Relaxed structures: Im-3m Nb(110) on P63/mmc Zr(0001)

6 cells of Nb(110) on 5 of Zr(0001), with [1-1-1] along [1-100]; the film is strained by +0.3% and −1.8% in the plane and +1.4% along its normal. The learned potential PET-MAD placed the film on the substrate, for up to three pairs of terminations. DFT then relaxed up to 6 Å on each side of the interface, with the rest of the substrate held and the rest of the film rigid, and the same atoms of each slab alone.

The interface (Nb30Zr25), relaxed in r2SCAN+rVV10:
55
Lattice="0 5.6055 0 -8.0908 -2.8027 0 0 0 35.84" pbc="T T F"
Zr -6.484 -1.869 6.919
Zr -4.866 0.934 6.919
Zr -1.63 0.934 6.919
Zr -3.248 3.737 6.919
Zr -0.012 3.737 6.919
Zr -4.854 -0.936 9.345
Zr -6.472 1.866 9.345
Zr -3.236 1.866 9.345
Zr 0.001 1.866 9.345
Zr -1.617 4.669 9.345
Zr -6.473 -1.869 11.954
Zr -4.854 0.934 11.954
Zr -1.618 0.934 11.954
Zr -3.236 3.737 11.954
Zr 0 3.737 11.954
Zr -8.08 -0.935 14.495
Zr -4.851 -0.933 14.498
Zr -3.224 1.863 14.546
Zr -1.621 4.661 14.519
Zr -6.471 1.859 14.569
Zr -4.806 0.936 17.049
Zr -6.469 -1.895 17.064
Zr -1.53 0.85 17.074
Zr -0.131 3.613 17.069
Zr -3.308 3.726 17.069
Nb -2.34 2.28 19.537
Nb -7.783 -1.34 19.599
Nb -2.334 -0.539 19.598
Nb -4.988 3.128 19.604
Nb -5.055 0.285 19.676
Nb -7.681 1.487 19.668
Nb -1.019 0.423 21.942
Nb -6.389 2.27 21.933
Nb -3.663 4.123 21.933
Nb -6.385 -0.534 21.951
Nb -3.697 1.327 21.972
Nb -0.978 3.215 21.964
Nb -7.736 -1.473 24.31
Nb -2.342 -0.538 24.31
Nb -5.039 0.396 24.31
Nb -7.736 1.33 24.31
Nb -2.342 2.264 24.31
Nb -5.039 3.199 24.31
Nb -6.39 -0.537 26.682
Nb -0.996 0.397 26.682
Nb -3.693 1.331 26.682
Nb -6.39 2.265 26.682
Nb -0.996 3.2 26.682
Nb -3.693 4.134 26.682
Nb -7.741 -1.475 28.93
Nb -2.347 -0.541 28.93
Nb -5.044 0.393 28.93
Nb -7.741 1.327 28.93
Nb -2.347 2.262 28.93
Nb -5.044 3.196 28.93

The strained slab of Im-3m Nb(110) alone (Nb30), relaxed in r2SCAN+rVV10:
30
Lattice="0 5.6055 0 -8.0908 -2.8027 0 0 0 22.4" pbc="T T F"
Nb -7.732 -1.488 6.582
Nb -2.337 -0.555 6.584
Nb -5.035 0.38 6.584
Nb -7.732 1.314 6.582
Nb -2.337 2.248 6.583
Nb -5.036 3.183 6.584
Nb -6.38 -0.55 8.83
Nb -0.987 0.383 8.83
Nb -3.683 1.319 8.83
Nb -6.38 2.252 8.831
Nb -0.985 3.187 8.83
Nb -3.683 4.122 8.83
Nb -7.724 -1.484 11.198
Nb -2.331 -0.55 11.198
Nb -5.028 0.384 11.198
Nb -7.724 1.318 11.198
Nb -2.331 2.253 11.198
Nb -5.028 3.187 11.198
Nb -6.379 -0.549 13.57
Nb -0.985 0.385 13.57
Nb -3.682 1.32 13.57
Nb -6.379 2.254 13.57
Nb -0.985 3.188 13.57
Nb -3.682 4.122 13.57
Nb -7.73 -1.487 15.818
Nb -2.336 -0.553 15.818
Nb -5.033 0.381 15.818
Nb -7.73 1.316 15.818
Nb -2.336 2.25 15.818
Nb -5.033 3.184 15.818
